Relaxed structures from a DFT study of one HF molecule in amorphous Si4O5N2

They can include metastable forms, forms that only their symmetry keeps from distorting, and reference structures, such as a clean host or a free molecule. Many lattices were held, and may come from another functional. Learned potentials proposed many of the starting structures, and made any amorphous part.

A cell of the film with one added HF (1 F, 1 H, 20 N, 50 O and 40 Si atoms), relaxed in r2SCAN+rVV10:
112
Lattice="11.6342 0.0814 0.1284 0.0726 10.8882 0.2181 0.1301 0.2292 11.4062" pbc="T T T"
O 5.058 1.82 0.34
N 9.285 4.691 0.329
Si 1.463 6.452 0.343
N 11.433 3.097 0.433
O 6.729 4.929 0.53
O 7.668 2.475 0.615
N 0.687 7.986 0.628
Si 6.603 1.261 0.726
N 9.66 7.395 0.661
O 4.355 5.195 1.33
Si 9.144 8.895 1.346
Si 9.533 5.86 1.531
N 1.883 5.876 1.923
O 6.969 0.527 2.13
H 3.912 3.176 2.132
Si 10.931 3.347 2.108
Si 0.232 8.676 2.138
O 10.419 9.516 2.142
N 10.915 5.091 2.325
O 4.09 7.681 2.323
O 7.84 8.625 2.251
Si 3.506 6.106 2.36
O 1.292 9.875 2.472
O 8.304 6.033 2.567
F 3.157 3.16 2.697
O 9.443 2.99 2.758
O 0.325 2.341 2.858
Si 0.545 5.815 3.021
Si 7.807 7.391 3.302
O 5.473 2.121 3.406
O 3.15 0.415 3.465
N 11.586 7.486 3.458
Si 6.75 1.049 3.668
O 6.316 7.255 3.834
O 3.911 6.024 3.944
Si 4.714 7.484 3.867
Si 1.846 10.463 3.87
Si 4.411 1.144 4.206
O 8.103 1.592 4.387
Si 9.035 2.975 4.352
O 0.881 5.032 4.412
O 8.928 7.743 4.394
Si 0.291 2.03 4.479
N 0.524 0.324 4.694
Si 10.471 7.524 4.804
O 4.41 8.729 4.835
O 1.853 9.146 4.844
N 5.788 10.956 4.858
O 7.966 4.071 4.963
O 1.594 2.735 5.132
N 10.599 3.151 5.188
O 3.931 1.779 5.586
O 10.794 8.911 5.571
Si 11.422 4.687 5.722
O 10.564 6.11 5.672
Si 0.543 9.62 5.714
O 3.707 4.343 5.832
Si 5.249 9.696 5.844
Si 2.928 2.943 5.991
O 5.148 6.646 6.145
O 7.672 6.397 6.184
Si 7.62 4.788 6.391
O 6.484 8.861 6.507
Si 4.619 5.253 6.786
Si 6.499 7.282 6.827
O 0.486 4.338 7.083
O 4.24 10.225 7.056
O 0.915 9.078 7.185
N 6.115 4.46 7.298
O 8.912 4.469 7.29
O 2.559 2.794 7.55
O 3.672 5.826 7.972
O 9.645 2.294 8.334
Si 1.368 3.602 8.287
O 6.533 7.035 8.431
O 11.303 11.005 8.435
Si 3.775 10.118 8.618
Si 9.175 3.788 8.705
Si 0.572 9.607 8.658
Si 10.078 0.908 9.016
O 5.59 2.451 9.04
Si 6.11 3.989 8.996
O 0.685 2.48 9.226
N 2.112 9.986 9.241
O 8.805 10.933 9.161
N 4.571 8.762 9.274
O 10.464 4.459 9.423
O 2.063 4.558 9.42
Si 3.393 5.494 9.53
N 3.925 0.51 9.618
N 7.741 4.021 9.636
Si 6.087 8.05 9.614
O 11.286 8.678 9.723
O 7.367 8.976 9.796
N 4.953 4.875 10.029
Si 5.249 1.368 10.198
Si 7.917 10.362 10.365
O 10.633 1.118 10.542
N 2.921 6.787 10.645
N 6.662 0.51 10.713
Si 0.35 1.903 10.715
Si 2.659 10.719 10.711
Si 3.971 8.181 10.801
N 0.212 6.067 10.879
Si 10.929 4.712 10.954
N 5.515 7.406 11.11
Si 11.2 7.771 11.086
O 1.554 0.88 11.193
Si 7.963 4.166 11.346
Si 5.45 5.73 11.465
O 3.298 9.461 11.595
O 8.922 10.151 11.597

A cell of the film with one added HF (1 F, 1 H, 20 N, 50 O and 40 Si atoms), relaxed in r2SCAN+rVV10:
112
Lattice="11.6342 0.0814 0.1284 0.0726 10.8882 0.2181 0.1301 0.2292 11.4062" pbc="T T T"
O 5.04 1.804 0.312
N 9.288 4.692 0.331
Si 1.467 6.445 0.341
N 11.44 3.102 0.432
O 6.737 4.967 0.524
O 7.645 2.5 0.624
N 0.692 7.98 0.634
Si 6.578 1.284 0.72
N 9.665 7.398 0.662
O 4.348 5.218 1.328
Si 9.151 8.895 1.354
Si 9.534 5.864 1.53
N 1.885 5.864 1.925
O 6.941 0.554 2.124
Si 10.94 3.355 2.106
Si 0.239 8.678 2.139
O 10.425 9.518 2.147
N 10.915 5.098 2.325
O 4.078 7.701 2.339
O 7.842 8.63 2.252
Si 3.509 6.123 2.357
O 1.293 9.886 2.466
O 8.308 6.038 2.568
O 9.461 2.977 2.756
O 0.358 2.37 2.855
Si 0.545 5.821 3.022
Si 7.803 7.394 3.303
O 5.439 2.138 3.442
O 3.124 0.468 3.45
N 11.592 7.491 3.462
Si 6.727 1.067 3.666
O 6.312 7.252 3.829
O 3.904 6.024 3.943
Si 4.709 7.486 3.879
Si 1.841 10.482 3.862
Si 4.41 1.122 4.225
Si 9.036 2.969 4.346
O 8.093 1.598 4.375
O 0.879 5.037 4.414
O 8.928 7.747 4.393
Si 0.302 2.044 4.476
N 0.516 0.338 4.687
Si 10.47 7.532 4.803
O 1.856 9.167 4.838
N 5.781 10.929 4.824
O 4.409 8.722 4.852
O 7.976 4.073 4.955
O 1.621 2.741 5.11
N 10.606 3.154 5.185
O 3.918 1.731 5.615
O 10.793 8.924 5.563
Si 11.419 4.695 5.724
O 10.566 6.12 5.676
Si 0.543 9.631 5.708
O 3.731 4.308 5.825
Si 5.268 9.692 5.851
Si 2.939 2.918 6.005
O 5.152 6.63 6.14
O 7.682 6.386 6.185
Si 7.624 4.777 6.388
O 6.5 8.837 6.489
Si 4.626 5.237 6.779
Si 6.504 7.267 6.824
O 4.228 10.201 7.038
O 0.484 4.338 7.082
O 0.908 9.081 7.177
O 8.917 4.447 7.284
N 6.124 4.461 7.298
F 6.805 0.535 7.359
O 2.546 2.786 7.557
H 7.649 0.348 7.766
O 3.662 5.8 7.958
Si 1.363 3.606 8.29
O 9.616 2.276 8.358
O 6.542 7.034 8.43
O 11.315 11.01 8.44
Si 3.789 10.115 8.602
Si 9.165 3.786 8.711
Si 0.585 9.606 8.656
Si 10.106 0.91 9.036
O 5.558 2.486 9.044
Si 6.106 4.005 8.998
O 0.668 2.483 9.222
N 2.122 9.987 9.231
O 8.832 10.901 9.163
N 4.572 8.753 9.262
O 10.461 4.451 9.422
O 2.061 4.556 9.424
Si 3.393 5.495 9.525
N 3.939 0.502 9.598
N 7.737 4.03 9.639
Si 6.086 8.049 9.61
O 11.293 8.684 9.725
O 7.369 8.978 9.8
N 4.956 4.902 10.026
Si 5.255 1.372 10.172
Si 7.917 10.353 10.389
O 10.645 1.11 10.56
N 2.916 6.792 10.635
N 6.687 0.538 10.694
Si 0.364 1.908 10.719
Si 2.675 10.725 10.696
Si 3.969 8.185 10.791
N 0.212 6.067 10.876
Si 10.927 4.714 10.952
N 5.513 7.421 11.113
Si 11.206 7.773 11.088
O 1.573 0.89 11.181
Si 7.955 4.183 11.349
Si 5.444 5.744 11.472
O 3.3 9.465 11.586
O 8.937 10.153 11.602

A cell of the film with one added HF (1 F, 1 H, 20 N, 50 O and 40 Si atoms), relaxed in r2SCAN+rVV10:
112
Lattice="11.6342 0.0814 0.1284 0.0726 10.8882 0.2181 0.1301 0.2292 11.4062" pbc="T T T"
O 5.128 1.797 0.29
N 9.328 4.655 0.292
Si 1.499 6.393 0.308
N 11.469 3.047 0.395
O 6.778 4.933 0.477
O 7.716 2.464 0.576
N 9.704 7.353 0.629
N 0.727 7.925 0.606
Si 6.659 1.236 0.697
O 4.4 5.209 1.304
Si 9.185 8.852 1.317
Si 9.576 5.82 1.495
N 1.933 5.833 1.898
H 4.559 9.147 1.892
F 4.994 10.003 1.876
O 7.111 0.552 2.103
Si 10.973 3.305 2.07
Si 0.275 8.632 2.108
O 10.463 9.472 2.111
O 7.884 8.578 2.225
N 10.96 5.05 2.289
Si 3.552 6.093 2.337
O 4.126 7.68 2.39
O 1.34 9.832 2.439
O 8.352 5.99 2.537
O 9.495 2.938 2.731
O 0.389 2.316 2.819
Si 0.584 5.777 2.991
Si 7.852 7.346 3.274
O 5.499 2.069 3.366
N 11.631 7.446 3.433
O 3.149 0.435 3.453
Si 6.801 1.024 3.629
O 6.365 7.198 3.82
Si 1.875 10.439 3.838
O 3.946 5.958 3.92
Si 4.767 7.402 3.949
Si 4.468 1.077 4.17
Si 9.08 2.938 4.324
O 8.135 1.573 4.39
Si 0.34 1.996 4.441
O 0.926 4.992 4.38
O 8.971 7.696 4.369
N 0.545 0.289 4.657
Si 10.514 7.485 4.778
O 1.895 9.123 4.812
N 5.849 10.901 4.816
O 8.024 4.056 4.921
O 4.448 8.681 4.864
O 1.672 2.686 5.059
N 10.652 3.115 5.153
O 10.834 8.873 5.542
O 4.006 1.731 5.555
O 10.613 6.072 5.647
Si 11.466 4.648 5.69
Si 0.58 9.585 5.684
O 3.747 4.285 5.811
Si 5.312 9.67 5.831
Si 2.983 2.874 5.96
O 5.203 6.588 6.081
O 7.729 6.36 6.171
Si 7.673 4.748 6.358
O 6.535 8.816 6.492
Si 4.67 5.198 6.749
Si 6.547 7.237 6.802
O 0.535 4.28 7.042
O 4.311 10.228 7.031
O 0.961 9.032 7.149
N 6.165 4.419 7.261
O 8.963 4.41 7.251
O 2.584 2.706 7.507
O 3.727 5.783 7.931
Si 1.406 3.533 8.245
O 9.666 2.236 8.314
O 6.557 6.985 8.402
O 11.354 10.967 8.386
Si 0.622 9.573 8.619
Si 3.823 10.099 8.582
Si 9.21 3.736 8.673
Si 10.122 0.85 8.979
O 5.622 2.408 8.989
Si 6.15 3.942 8.962
O 8.872 10.843 9.113
O 0.716 2.424 9.19
N 4.59 8.707 9.2
N 2.159 9.977 9.191
O 10.504 4.406 9.384
O 2.11 4.49 9.365
Si 3.433 5.429 9.484
N 3.991 0.454 9.61
N 7.778 3.991 9.597
Si 6.11 8.016 9.574
O 11.346 8.642 9.694
O 7.383 8.944 9.761
N 4.991 4.829 9.995
Si 5.315 1.332 10.172
Si 7.966 10.319 10.327
O 10.679 1.054 10.506
N 2.938 6.719 10.586
N 6.748 0.504 10.665
Si 0.389 1.849 10.682
Si 3.972 8.114 10.703
Si 2.706 10.678 10.678
N 0.249 6.017 10.842
Si 10.965 4.664 10.916
N 5.519 7.374 11.062
Si 11.243 7.727 11.053
O 1.599 0.834 11.163
Si 7.999 4.145 11.307
Si 5.481 5.697 11.428
O 3.286 9.363 11.526
O 8.97 10.093 11.557

A cell of the film with one added HF (1 F, 1 H, 20 N, 50 O and 40 Si atoms), relaxed in r2SCAN+rVV10:
112
Lattice="11.6342 0.0814 0.1284 0.0726 10.8882 0.2181 0.1301 0.2292 11.4062" pbc="T T T"
O 4.979 1.826 0.349
N 9.275 4.666 0.383
Si 1.442 6.423 0.382
N 11.423 3.087 0.469
O 6.752 5.051 0.502
O 7.559 2.552 0.715
N 9.617 7.375 0.651
N 0.658 7.955 0.671
Si 6.522 1.311 0.764
Si 9.105 8.89 1.344
O 4.354 5.229 1.353
Si 9.523 5.839 1.578
N 1.872 5.854 1.965
Si 10.926 3.345 2.14
O 10.384 9.499 2.134
O 6.897 0.556 2.157
Si 0.204 8.675 2.162
O 7.81 8.615 2.255
N 10.906 5.091 2.364
Si 3.5 6.122 2.382
O 4.054 7.704 2.374
O 1.243 9.892 2.495
O 8.297 6.038 2.609
O 9.446 2.975 2.796
O 0.342 2.367 2.894
Si 0.531 5.823 3.064
Si 7.783 7.4 3.33
O 3.097 0.466 3.477
O 5.401 2.145 3.463
N 11.56 7.492 3.488
Si 6.695 1.083 3.695
O 6.293 7.266 3.86
Si 4.687 7.484 3.912
Si 1.807 10.486 3.887
O 3.895 6.017 3.968
Si 4.375 1.134 4.252
O 8.053 1.621 4.409
Si 9.016 2.983 4.385
O 8.904 7.769 4.415
Si 0.28 2.05 4.515
O 0.861 5.05 4.46
N 0.494 0.343 4.723
Si 10.443 7.539 4.835
O 4.375 8.73 4.875
O 1.828 9.17 4.861
N 5.755 10.954 4.876
O 7.968 4.094 5
O 1.598 2.752 5.143
N 10.585 3.164 5.22
O 3.89 1.745 5.642
O 10.772 8.929 5.593
O 10.535 6.125 5.701
Si 0.52 9.635 5.74
Si 11.394 4.704 5.764
O 3.718 4.319 5.855
Si 5.222 9.7 5.873
Si 2.916 2.936 6.036
O 7.656 6.418 6.215
O 5.127 6.64 6.154
Si 7.617 4.81 6.43
O 6.461 8.868 6.524
Si 4.613 5.247 6.81
Si 6.47 7.291 6.848
O 0.462 4.344 7.119
O 4.216 10.238 7.077
O 0.897 9.083 7.205
N 6.113 4.472 7.328
O 8.905 4.5 7.335
O 2.53 2.798 7.586
O 3.647 5.802 7.991
O 9.621 2.301 8.322
Si 1.34 3.605 8.324
O 6.45 7.048 8.445
O 11.262 11.004 8.439
Si 3.73 10.131 8.632
Si 9.155 3.788 8.737
Si 0.544 9.621 8.675
Si 10.045 0.92 9.018
O 5.528 2.474 9.048
Si 6.093 3.997 9.026
O 8.769 10.953 9.165
O 0.672 2.466 9.252
N 4.48 8.748 9.272
N 2.072 10.027 9.253
O 10.46 4.403 9.47
O 2.041 4.553 9.456
N 3.903 0.507 9.639
Si 3.374 5.487 9.556
F 8.967 6.857 9.645
Si 6.012 8.077 9.611
N 7.721 3.983 9.675
O 11.288 8.692 9.759
O 7.239 9.071 9.764
N 4.942 4.895 10.057
Si 5.21 1.392 10.213
Si 7.863 10.406 10.365
O 10.593 1.131 10.55
H 8.917 7.133 10.566
N 6.651 0.582 10.737
Si 0.32 1.898 10.738
N 2.887 6.776 10.674
Si 2.628 10.734 10.729
Si 3.913 8.187 10.812
N 0.192 6.049 10.911
Si 10.909 4.695 10.99
N 5.469 7.448 11.125
Si 11.198 7.757 11.096
O 1.517 0.876 11.226
Si 7.929 4.194 11.378
Si 5.429 5.772 11.483
O 3.241 9.463 11.611
O 8.875 10.117 11.578

A cell of the film with one added HF (1 F, 1 H, 20 N, 50 O and 40 Si atoms), relaxed in r2SCAN+rVV10:
112
Lattice="11.4349 -0.0912 0.0639 -0.0918 11.4043 0.1485 0.0654 0.1486 11.1513" pbc="T T T"
O 7.427 5.541 0.292
Si 4.665 2.613 0.385
Si 1.985 7.768 0.413
Si 1.475 10.508 0.422
O 6.226 3.069 0.59
O 0.45 7.31 0.582
Si 7.671 2.341 0.76
O 9.202 7.494 0.793
N 3.501 3.809 0.91
N 2.961 6.514 1.041
N 7.187 0.724 1.115
O 11.025 2.235 1.135
N 2.442 9.294 1.115
O 7.666 9.534 1.218
N 9.735 11.2 1.192
N 4.302 1.183 1.29
O 10.187 5.174 1.251
N 5.593 7.326 1.314
O 0.954 0.024 1.436
Si 10.541 6.769 1.37
Si 5.679 0.285 1.81
Si 11.033 0.754 1.828
Si 8.191 10.936 1.848
Si 6.452 8.712 1.921
O 8.456 3.086 1.975
N 5.265 9.979 1.986
Si 4.178 6.835 2.223
Si 9.252 4.423 2.361
Si 3.618 9.628 2.389
Si 3.281 4.06 2.642
Si 3.377 1.217 2.774
O 8.107 5.474 2.846
O 10.835 7.131 2.947
O 1.706 4.381 3.007
O 1.822 1.576 3.055
O 3.735 8.147 3.113
N 4.323 5.375 3.151
O 7.282 8.113 3.219
O 3.205 10.973 3.247
O 5.751 0.76 3.402
O 10.826 0.897 3.429
O 3.865 2.713 3.369
O 10.373 4.067 3.476
O 7.978 11.024 3.523
Si 7.748 6.698 3.837
Si 0.434 4.259 4.026
Si 0.713 1.442 4.207
Si 7.042 0.488 4.37
Si 10.765 6.882 4.535
Si 5.209 5.229 4.625
O 7.748 1.932 4.733
O 6.444 6.284 4.724
O 0.58 2.895 4.906
O 5.883 3.781 4.915
N 9.099 6.682 4.898
N 0.345 5.628 5.046
O 1.133 0.357 5.292
O 11.395 8.097 5.412
Si 7.163 3.131 5.67
O 4.184 5.578 5.83
O 8.213 4.328 5.997
N 6.258 11.303 6.017
Si 8.699 5.828 6.317
Si 0.436 5.598 6.744
Si 0.41 8.39 6.906
O 1.391 9.652 6.941
Si 0.788 11.155 6.892
O 6.684 2.399 7.043
O 10.235 5.805 7.138
Si 5.826 1.023 7.18
O 8.278 10.005 7.297
Si 6.684 10.197 7.308
O 10.636 11.055 7.292
Si 4.443 5.607 7.428
O 4.31 1.543 7.533
N 1.101 6.955 7.536
N 8.2 6.956 7.467
O 0.923 4.33 7.58
O 6.077 8.709 7.557
O 5.943 5.997 7.802
O 1.616 0.563 7.875
O 4.049 4.144 7.965
N 10.466 8.505 7.963
O 3.624 6.828 8.078
Si 9.671 10.011 8.068
Si 6.748 7.35 8.223
Si 9.692 7.019 8.307
O 6.16 11.29 8.439
Si 3.827 2.684 8.607
F 8.675 4.158 8.676
Si 2.219 6.856 8.85
N 2.196 2.65 9.197
Si 1.262 4.063 9.178
H 9.115 4.874 9.199
Si 1.438 1.136 9.363
O 9.378 10.399 9.632
N 9.726 6.271 9.744
N 2.157 5.392 9.815
O 4.713 2.504 9.941
N 7.033 7.504 9.92
O 2.232 8.065 9.929
N 11.225 1.052 9.999
O 11.288 3.722 10.003
O 2.361 0.197 10.331
O 4.859 5.722 10.51
Si 10.551 2.48 10.727
Si 8.512 6.793 10.727
Si 10.404 10.976 10.737
O 8.915 2.476 10.754
O 0.226 10.025 10.808
Si 3.349 5.371 11.098
Si 6.136 6.559 11.074

A cell of the film with one added HF (1 F, 1 H, 20 N, 50 O and 40 Si atoms), relaxed in r2SCAN+rVV10:
112
Lattice="11.4349 -0.0912 0.0639 -0.0918 11.4043 0.1485 0.0654 0.1486 11.1513" pbc="T T T"
O 7.421 5.539 0.294
Si 4.654 2.606 0.39
Si 1.983 7.777 0.427
Si 1.484 10.513 0.408
O 6.216 3.071 0.583
O 0.446 7.332 0.601
Si 7.662 2.347 0.741
N 3.495 3.807 0.917
O 9.161 7.477 0.867
N 7.184 0.727 1.093
O 10.999 2.241 1.108
N 2.953 6.514 1.053
N 2.445 9.306 1.125
O 7.649 9.537 1.222
N 9.727 11.203 1.165
N 4.292 1.183 1.301
O 10.201 5.162 1.258
N 5.589 7.331 1.337
O 0.951 0.041 1.408
Si 10.534 6.765 1.37
Si 5.675 0.278 1.8
Si 11.025 0.759 1.801
Si 8.186 10.941 1.828
Si 6.45 8.715 1.948
O 8.463 3.075 1.954
N 5.276 9.976 2.103
Si 4.168 6.839 2.235
Si 9.259 4.411 2.357
Si 3.615 9.632 2.419
Si 3.277 4.06 2.652
Si 3.365 1.223 2.776
O 8.11 5.448 2.865
O 1.807 1.592 3.032
O 1.702 4.383 3.018
O 10.839 7.107 2.953
O 3.705 8.141 3.131
N 4.322 5.374 3.161
O 7.304 8.107 3.23
O 3.189 10.986 3.267
O 5.777 0.809 3.384
O 10.817 0.901 3.403
O 3.853 2.714 3.388
O 10.367 4.046 3.484
O 7.994 11.045 3.509
Si 7.759 6.687 3.84
Si 0.428 4.248 4.033
Si 0.703 1.436 4.186
Si 7.059 0.513 4.344
Si 10.776 6.871 4.536
Si 5.215 5.231 4.63
O 6.454 6.28 4.734
O 7.775 1.943 4.752
O 0.573 2.879 4.907
O 5.907 3.787 4.922
N 9.107 6.671 4.911
N 0.337 5.614 5.058
O 1.128 0.341 5.261
O -0.018 8.179 5.334
Si 7.178 3.138 5.685
O 4.195 5.571 5.841
N 6.26 11.311 5.995
O 8.217 4.319 6.111
Si 8.715 5.842 6.336
Si 0.437 5.595 6.754
Si 0.419 8.386 6.895
O 1.397 9.654 6.935
Si 0.79 11.153 6.87
Si 5.813 1.024 7.142
O 6.687 2.39 7.051
O 10.234 5.769 7.175
Si 6.7 10.176 7.25
O 8.29 10.016 7.259
O 10.639 11.053 7.273
Si 4.445 5.604 7.44
O 4.309 1.53 7.536
N 8.21 6.934 7.508
N 1.107 6.954 7.535
O 6.094 8.701 7.541
O 0.949 4.326 7.572
O 1.608 0.585 7.845
O 5.945 5.993 7.817
N 10.463 8.495 7.923
O 4.063 4.133 7.971
Si 9.681 9.998 8.043
O 3.624 6.823 8.087
Si 6.754 7.343 8.247
Si 9.708 7.008 8.352
O 6.162 11.273 8.4
Si 3.822 2.677 8.614
Si 2.217 6.857 8.86
N 2.193 2.65 9.198
Si 1.264 4.066 9.175
Si 1.425 1.137 9.343
O 9.379 10.392 9.605
N 2.157 5.389 9.821
N 9.799 6.371 9.817
H 5.534 10.879 9.756
O 4.71 2.484 9.943
N 7.028 7.511 9.935
O 2.229 8.063 9.939
N 11.207 1.057 9.972
O 11.27 3.722 9.963
O 2.348 0.199 10.304
O 4.856 5.729 10.526
F 5.141 10.589 10.585
O 8.888 2.526 10.696
Si 10.534 2.49 10.7
Si 8.524 6.795 10.741
Si 10.403 10.971 10.715
O 0.231 10.03 10.792
Si 3.346 5.375 11.11
Si 6.134 6.569 11.092

A cell of the film with one added HF (1 F, 1 H, 20 N, 50 O and 40 Si atoms), relaxed in r2SCAN+rVV10:
112
Lattice="11.4349 -0.0912 0.0639 -0.0918 11.4043 0.1485 0.0654 0.1486 11.1513" pbc="T T T"
O 7.434 5.522 0.286
Si 4.66 2.618 0.388
Si 1.981 7.773 0.422
Si 1.475 10.514 0.404
O 6.221 3.078 0.592
O 0.447 7.33 0.605
Si 7.668 2.355 0.742
N 3.497 3.811 0.917
O 9.159 7.471 0.87
N 2.962 6.52 1.049
N 7.191 0.734 1.101
O 11.002 2.258 1.091
N 2.443 9.307 1.112
O 7.671 9.543 1.226
N 9.732 11.215 1.177
N 4.303 1.183 1.288
O 10.208 5.162 1.263
N 5.604 7.321 1.327
O 0.961 0.066 1.393
Si 10.534 6.764 1.375
Si 5.686 0.288 1.803
Si 11.032 0.782 1.792
Si 8.193 10.949 1.845
Si 6.464 8.711 1.927
O 8.469 3.078 1.958
N 5.273 9.981 1.985
Si 4.183 6.836 2.229
Si 9.265 4.413 2.362
Si 3.624 9.633 2.386
Si 3.284 4.063 2.65
Si 3.387 1.218 2.776
O 8.117 5.457 2.863
O 1.709 4.383 3.016
O 10.84 7.114 2.956
O 1.831 1.571 3.052
O 3.737 8.154 3.113
N 4.328 5.376 3.16
O 7.295 8.113 3.227
O 3.214 10.974 3.252
O 5.757 0.77 3.394
O 10.824 0.929 3.392
O 3.87 2.714 3.374
O 10.374 4.046 3.488
O 7.981 11.042 3.521
Si 7.758 6.693 3.84
Si 0.436 4.253 4.035
Si 0.707 1.444 4.186
Si 7.041 0.498 4.372
Si 10.774 6.874 4.538
Si 5.22 5.227 4.633
O 6.453 6.285 4.73
O 7.75 1.935 4.754
O 0.6 2.886 4.906
O 5.905 3.784 4.928
N 9.106 6.677 4.913
N 0.341 5.62 5.058
O 1.078 0.328 5.262
O -0.02 8.185 5.336
Si 7.172 3.127 5.705
O 4.196 5.578 5.839
N 6.245 11.302 6.014
O 8.195 4.33 6.1
Si 8.71 5.836 6.335
Si 0.435 5.588 6.754
Si 0.409 8.381 6.899
Si 0.779 11.156 6.877
O 1.373 9.659 6.956
O 6.662 2.392 7.065
Si 5.808 1.013 7.184
H 10.088 1.264 7.22
F 9.807 2.17 7.25
O 10.233 5.766 7.173
O 8.27 10.02 7.287
Si 6.67 10.189 7.303
O 10.612 11.074 7.307
Si 4.442 5.606 7.438
O 4.292 1.533 7.541
N 8.209 6.927 7.511
N 1.099 6.954 7.538
O 0.972 4.33 7.567
O 6.087 8.694 7.557
O 1.586 0.612 7.834
O 5.941 5.99 7.826
N 10.453 8.496 7.925
O 4.048 4.14 7.971
O 3.619 6.826 8.083
Si 9.653 9.979 8.07
Si 6.752 7.341 8.248
Si 9.706 6.997 8.35
O 6.138 11.273 8.437
Si 3.822 2.681 8.615
Si 2.213 6.855 8.858
N 2.195 2.651 9.213
Si 1.265 4.066 9.172
Si 1.425 1.143 9.345
O 9.372 10.387 9.627
N 2.155 5.392 9.824
N 9.813 6.375 9.819
O 4.715 2.504 9.943
O 11.268 3.728 9.95
N 7.035 7.503 9.938
O 2.226 8.065 9.936
N 11.208 1.052 9.977
O 2.349 0.176 10.281
O 4.861 5.721 10.523
O 8.886 2.53 10.694
Si 10.529 2.498 10.682
Si 8.532 6.787 10.74
Si 10.399 10.975 10.729
O 0.22 10.026 10.803
Si 3.348 5.376 11.107
Si 6.146 6.55 11.087

A cell of the film with one added HF (1 F, 1 H, 20 N, 50 O and 40 Si atoms), relaxed in r2SCAN+rVV10:
112
Lattice="11.4349 -0.0912 0.0639 -0.0918 11.4043 0.1485 0.0654 0.1486 11.1513" pbc="T T T"
O 7.437 5.525 0.291
Si 4.653 2.626 0.39
Si 1.978 7.772 0.431
Si 1.472 10.508 0.379
O 6.213 3.086 0.597
O 0.444 7.332 0.605
Si 7.663 2.369 0.736
N 3.493 3.813 0.931
O 9.159 7.471 0.888
N 7.176 0.742 1.086
O 10.998 2.253 1.088
N 2.958 6.519 1.062
N 2.44 9.311 1.108
N 9.725 11.216 1.145
O 7.657 9.54 1.217
N 4.291 1.186 1.281
O 10.206 5.158 1.258
N 5.603 7.318 1.339
O 0.959 0.062 1.368
Si 10.538 6.759 1.383
Si 5.671 0.291 1.793
Si 11.03 0.771 1.775
Si 8.183 10.958 1.788
Si 6.456 8.709 1.935
O 8.461 3.083 1.956
N 5.267 9.984 1.989
Si 4.178 6.837 2.239
Si 9.264 4.416 2.362
Si 3.613 9.636 2.386
Si 3.278 4.06 2.666
Si 3.359 1.221 2.762
O 8.124 5.467 2.868
O 1.804 1.578 3.026
O 1.705 4.37 3.035
O 10.863 7.079 2.962
O 3.733 8.159 3.116
N 4.324 5.377 3.173
O 7.297 8.126 3.237
O 3.208 10.982 3.247
O 5.763 0.781 3.38
O 10.808 0.912 3.372
O 3.859 2.702 3.38
O 10.368 4.03 3.484
O 7.983 11.062 3.506
Si 7.776 6.705 3.85
Si 0.424 4.228 4.047
Si 0.692 1.413 4.175
H 9.111 10.214 4.183
Si 7.02 0.522 4.376
Si 10.797 6.872 4.548
F 9.833 9.667 4.498
Si 5.219 5.247 4.645
O 6.466 6.288 4.734
O 7.742 1.95 4.754
O 0.569 2.85 4.907
N 9.124 6.673 4.923
O 5.892 3.797 4.953
N 0.331 5.584 5.072
O 1.107 0.298 5.23
O 0.092 8.114 5.35
Si 7.163 3.141 5.712
O 4.2 5.608 5.849
N 6.243 11.305 6.01
O 8.216 4.316 6.117
Si 8.724 5.837 6.343
Si 0.443 5.589 6.764
Si 0.44 8.379 6.911
Si 0.77 11.153 6.856
O 1.396 9.664 6.976
O 6.688 2.382 7.074
Si 5.812 1.011 7.19
O 10.238 5.76 7.189
O 8.265 10.008 7.266
Si 6.674 10.18 7.298
O 10.624 11.062 7.276
Si 4.445 5.614 7.449
O 4.304 1.542 7.544
N 8.211 6.921 7.518
O 0.964 4.32 7.578
N 1.109 6.944 7.566
O 6.084 8.687 7.556
O 1.583 0.643 7.794
O 5.948 5.982 7.838
N 10.458 8.493 7.901
O 4.045 4.143 7.963
Si 9.668 9.992 8.022
O 3.632 6.831 8.11
Si 6.756 7.339 8.254
Si 9.714 7.01 8.352
O 6.141 11.266 8.433
Si 3.821 2.687 8.616
Si 2.221 6.852 8.875
N 2.197 2.65 9.219
Si 1.269 4.065 9.181
Si 1.42 1.139 9.313
O 9.373 10.383 9.591
N 2.16 5.387 9.837
N 9.816 6.394 9.825
O 4.718 2.519 9.944
O 11.263 3.728 9.948
N 7.032 7.507 9.946
O 2.235 8.062 9.949
N 11.205 1.058 9.959
O 2.342 0.162 10.248
O 4.861 5.718 10.539
O 8.884 2.536 10.689
Si 10.531 2.495 10.683
Si 8.535 6.797 10.748
Si 10.397 10.971 10.691
O 0.215 10.022 10.784
Si 3.347 5.376 11.121
Si 6.147 6.551 11.094
